Relaxed point defects in La4PtSe3 (Cmmm)

Each is one defect in a periodic cell, named by the atoms that it adds and removes. Nearby atoms may have rearranged, and its site needn't be the most stable one. Unless it was free, the lattice is the bulk crystal's, which may come from another functional.

One Se vacancy (La24Pt6Se17), relaxed in r2SCAN+rVV10:
47
Lattice="-4.3312 6.1801 8.4445 -4.3312 -6.1801 8.4445 17.3248 0 -8.4445" pbc="T T T"
Pt 13.043 0 -6.331
La 10.996 0 -4.226
La 15.001 0 -4.178
La 12.991 -3.113 -2.117
Pt 4.316 0 -2.1
Se 8.662 0 -2.111
Pt 13.009 0 -2.122
La 12.991 3.113 -2.117
Se 6.498 -3.089 0.013
Se 10.838 -3.097 -0.008
La 2.323 0 -0.044
La 6.329 0 0.004
La 10.975 0 -0.02
Se 6.498 3.089 0.013
Se 10.838 3.097 -0.008
La 4.314 -3.093 2.112
La 8.679 -3.087 2.11
Pt 4.282 0 2.108
Se 8.669 0 2.101
La 4.314 3.093 2.112
La 8.679 3.087 2.11
Se -2.153 -3.083 4.223
Se 2.156 -3.083 4.23
Se 6.495 -3.091 4.209
La 6.329 0 4.188
Se -2.153 3.083 4.223
Se 2.156 3.083 4.23
Se 6.495 3.091 4.209
La 2.34 0 4.291
La 0.003 -3.067 6.339
La 4.331 -3.114 6.333
Pt 4.331 0 6.333
Se 8.66 0 6.294
La 0.003 3.067 6.339
La 4.331 3.114 6.333
Se 0.002 0 6.373
Se -2.178 -3.097 8.443
La 6.322 0 8.376
Se -2.178 3.097 8.443
La -2.322 0 8.466
La 2.333 0 8.479
La -4.331 -3.1 10.556
Pt -4.331 0 10.556
Se -0.006 0 10.566
La -4.331 3.1 10.556
La -6.34 0 12.645
La -2.313 0 12.687
